Relaxed structures: P42/mnm RuO2(101) on P63/mmc WB2(0001)

2 cells of RuO2(101) on 6 of WB2(0001), with [10-1] along [1-100]; the film is strained by +0.9% and −4.4% in the plane and +1.2% along its normal. The learned potential PET-MAD placed the film on the substrate, for up to three pairs of terminations. DFT then relaxed up to 6 Å on each side of the interface, with the rest of the substrate held and the rest of the film rigid, and the same atoms of each slab alone.

The interface (48 B, 40 O, 20 Ru and 24 W atoms), relaxed in r2SCAN+rVV10:
132
Lattice="0 5.2063 0 -9.0176 0 0 0 0 40.32" pbc="T T F"
B -6.011 1.734 7.386
B -3.005 1.734 7.386
B 0.001 1.734 7.386
B -7.513 2.602 7.399
B -4.507 2.602 7.399
B -1.501 2.602 7.399
B -7.514 4.337 7.386
B -4.508 4.337 7.386
B -1.502 4.337 7.386
B -9.016 5.205 7.399
B -6.01 5.205 7.399
B -3.004 5.205 7.399
W -7.511 0.869 8.965
W -4.506 0.869 8.965
W -1.5 0.869 8.965
W -9.014 3.472 8.965
W -6.009 3.472 8.965
W -3.003 3.472 8.965
B -6.011 1.735 10.553
B -3.006 1.735 10.553
B 0 1.735 10.553
B -7.514 4.338 10.553
B -4.509 4.338 10.553
B -1.503 4.338 10.553
B -7.515 0.865 11.203
B -4.509 0.865 11.203
B -1.503 0.865 11.203
B -6.012 3.468 11.203
B -3.006 3.468 11.203
B 0 3.468 11.203
W -6.012 1.735 12.764
W -3.006 1.735 12.764
W 0 1.735 12.764
W -7.515 4.339 12.764
W -4.509 4.339 12.764
W -1.503 4.339 12.764
B -6.012 0 14.357
B -3.006 0 14.357
B 0 0 14.357
B -7.515 0.868 14.357
B -4.509 0.868 14.357
B -1.503 0.868 14.357
B -7.515 2.603 14.357
B -4.509 2.603 14.357
B -1.503 2.603 14.357
B -6.012 3.471 14.357
B -3.006 3.471 14.357
B 0 3.471 14.357
W -6.026 1.736 15.948
W -2.999 1.747 15.903
W -1.489 4.339 15.948
W -4.516 4.35 15.903
W -9.005 1.727 15.985
W -7.527 4.33 15.985
B -4.489 0.886 17.489
B -1.488 0.876 17.529
B -6.027 3.479 17.529
B -3.026 3.489 17.489
B -7.514 0.842 17.601
B -0.001 3.445 17.602
B -2.994 1.774 18.126
B -4.521 4.377 18.126
B -6.007 1.725 18.171
B -1.509 4.328 18.171
B -9 1.708 18.263
B -7.533 4.311 18.263
W -1.586 0.865 19.693
W -4.402 0.961 19.65
W -5.93 3.469 19.693
W -3.114 3.564 19.65
W -7.354 0.792 19.815
W -0.162 3.396 19.815
O -5.752 1.49 21.035
O -1.764 4.094 21.035
O -0.858 1.838 21.241
O -6.658 4.441 21.241
Ru -0.251 0.001 21.919
Ru -2.699 2.315 21.881
Ru -7.264 2.604 21.919
Ru -4.817 4.918 21.881
O -3.382 0.721 22.697
O -4.133 3.324 22.698
O -7.905 0.977 22.769
O -8.628 3.579 22.769
O -6.367 2.428 23.785
O -1.845 2.401 23.788
O -5.67 5.004 23.788
O -1.149 5.031 23.785
Ru -7.12 0.791 24.536
Ru -2.638 0.755 24.525
Ru -4.878 3.358 24.525
Ru -0.396 3.394 24.536
O -8.573 1.779 25.317
O -4.077 1.754 25.307
O -7.959 4.381 25.316
O -3.439 4.357 25.307
O -6.326 0.64 26.34
O -1.826 0.644 26.339
O -5.69 3.247 26.339
O -1.19 3.243 26.34
Ru -4.885 1.63 27.111
Ru -0.376 1.63 27.111
Ru -7.139 4.234 27.109
Ru -2.631 4.234 27.109
O -8.6 0.02 27.881
O -4.091 0.02 27.881
O -7.932 2.622 27.879
O -3.423 2.622 27.879
O -5.692 1.491 28.904
O -1.184 1.491 28.904
O -6.332 4.094 28.903
O -1.823 4.094 28.903
Ru -7.12 2.485 29.693
Ru -2.612 2.485 29.693
Ru -4.905 5.088 29.693
Ru -0.396 5.088 29.693
O -7.947 0.871 30.447
O -3.438 0.871 30.447
O -8.585 3.477 30.446
O -4.076 3.477 30.446
O -6.302 2.347 31.482
O -1.793 2.347 31.482
O -5.722 4.949 31.485
O -1.213 4.949 31.485
Ru -7.234 0.715 32.232
Ru -2.725 0.715 32.232
Ru -4.787 3.318 32.231
Ru -0.279 3.318 32.231
O -8.534 1.804 32.969
O -4.025 1.804 32.969
O -7.997 4.405 32.972
O -3.488 4.405 32.972

The strained slab of P42/mnm RuO2(101) alone (40 O and 20 Ru atoms), relaxed in r2SCAN+rVV10:
60
Lattice="0 5.2063 0 -9.0176 0 0 0 0 25.6" pbc="T T F"
O -5.752 1.509 6.953
O -1.243 1.509 6.952
O -6.274 4.112 6.952
O -1.765 4.112 6.952
Ru -4.978 0.002 7.681
Ru -0.47 0.002 7.681
Ru -7.047 2.606 7.681
Ru -2.538 2.606 7.681
O -7.98 0.964 8.435
O -3.472 0.964 8.435
O -8.555 3.566 8.435
O -4.046 3.566 8.435
O -6.315 2.391 9.454
O -1.806 2.391 9.454
O -5.711 4.994 9.454
O -1.202 4.994 9.454
Ru -7.153 0.796 10.218
Ru -2.644 0.796 10.218
Ru -4.873 3.399 10.218
Ru -0.364 3.399 10.218
O -8.576 1.791 11.008
O -4.067 1.791 11.008
O -7.958 4.395 11.008
O -3.45 4.395 11.008
O -6.322 0.648 12.026
O -1.813 0.648 12.026
O -5.704 3.251 12.026
O -1.195 3.251 12.026
Ru -4.886 1.642 12.803
Ru -0.377 1.642 12.803
Ru -7.14 4.247 12.801
Ru -2.631 4.247 12.801
O -8.601 0.032 13.573
O -4.092 0.032 13.573
O -7.932 2.634 13.571
O -3.424 2.634 13.571
O -5.693 1.503 14.596
O -1.184 1.503 14.596
O -6.333 4.106 14.595
O -1.824 4.106 14.595
Ru -7.121 2.498 15.384
Ru -2.612 2.498 15.384
Ru -4.905 5.1 15.385
Ru -0.397 5.1 15.385
O -7.948 0.883 16.139
O -3.439 0.883 16.139
O -8.586 3.489 16.138
O -4.077 3.489 16.138
O -6.302 2.359 17.174
O -1.794 2.359 17.174
O -5.723 4.962 17.177
O -1.214 4.962 17.177
Ru -7.235 0.727 17.924
Ru -2.726 0.727 17.924
Ru -4.788 3.331 17.922
Ru -0.279 3.331 17.922
O -8.535 1.816 18.661
O -4.026 1.816 18.661
O -7.997 4.418 18.664
O -3.489 4.418 18.664
